Relaxed surfaces of Sr8O9 (R-3m)

Miller indices refer to the conventional cell with roughly a = 7.3 Å, c = 18.2 Å. A slab's termination, or an adsorbate's site, needn't be the most stable one. Unless it was free, the lattice is the bulk crystal's, which may come from another functional.

A (01-12) slab (18 O and 16 Sr atoms), relaxed in r2SCAN with the first 17 atoms held:
34
Lattice="7.4151 0 0 0 7.4428 0 0 0 23.7863" pbc="T T F"
O 0 6.901 9.994
O 3.708 0.055 10.414
Sr 1.927 1.965 10.396
Sr 5.488 1.965 10.396
O 0 3.777 10.414
O 3.708 3.777 10.414
Sr 1.927 5.588 10.431
Sr 5.488 5.588 10.431
O 0 0.652 10.833
O 1.854 1.93 13.04
O 5.561 1.93 13.04
Sr 0 3.743 13.007
Sr 3.708 3.814 12.953
O 1.854 5.651 13.04
O 5.561 5.651 13.04
Sr 0 0.045 13.127
Sr 3.708 0.116 13.073
Sr 0 0.022 7.683
Sr 3.708 3.764 7.81
Sr 3.708 0.016 7.899
O 1.847 1.858 7.919
O 5.568 1.858 7.919
Sr 0 3.763 7.938
O 1.896 5.565 7.892
O 5.519 5.565 7.892
O 3.708 3.797 15.241
O 3.708 0.076 15.516
O 0 3.793 15.499
O 0 0.083 15.589
Sr 1.848 1.938 15.623
Sr 5.567 1.938 15.623
Sr 1.852 5.647 15.62
Sr 5.564 5.647 15.62
O 3.708 3.81 16.714

A (01-12) slab (18 O and 16 Sr atoms), relaxed in r2SCAN with the first 8 atoms held:
34
Lattice="7.4151 0 0 0 7.4428 0 0 0 25.906" pbc="T T F"
Sr 0 3.688 12.92
Sr 3.708 3.759 12.866
Sr 3.708 0.061 12.986
O 1.854 1.875 12.953
O 5.561 1.875 12.953
O 1.854 5.596 12.953
O 5.561 5.596 12.953
Sr 0 7.433 13.04
Sr 3.455 3.122 7.809
O 5.673 3.032 7.903
Sr 7.214 4.715 7.88
O 2.047 4.832 7.863
O 7.157 6.96 9.221
Sr 5.666 1.903 10.066
Sr 1.923 5.623 10.174
O 3.655 3.609 10.378
O 0.015 3.795 10.398
O 3.672 0.074 10.475
Sr 5.448 5.62 10.517
Sr 1.878 1.865 10.558
O 7.38 7.396 10.625
Sr 5.586 1.884 15.348
O 3.672 3.796 15.281
O 7.379 3.675 15.431
Sr 1.74 5.571 15.389
O 7.362 0.14 15.529
O 3.723 7.397 15.508
Sr 5.63 5.568 15.732
Sr 1.959 1.846 15.84
O 3.45 4.231 16.685
O 1.965 0.717 18.003
O 5.754 6.36 18.043
Sr 3.506 6.477 18.026
Sr 7.163 0.627 18.097
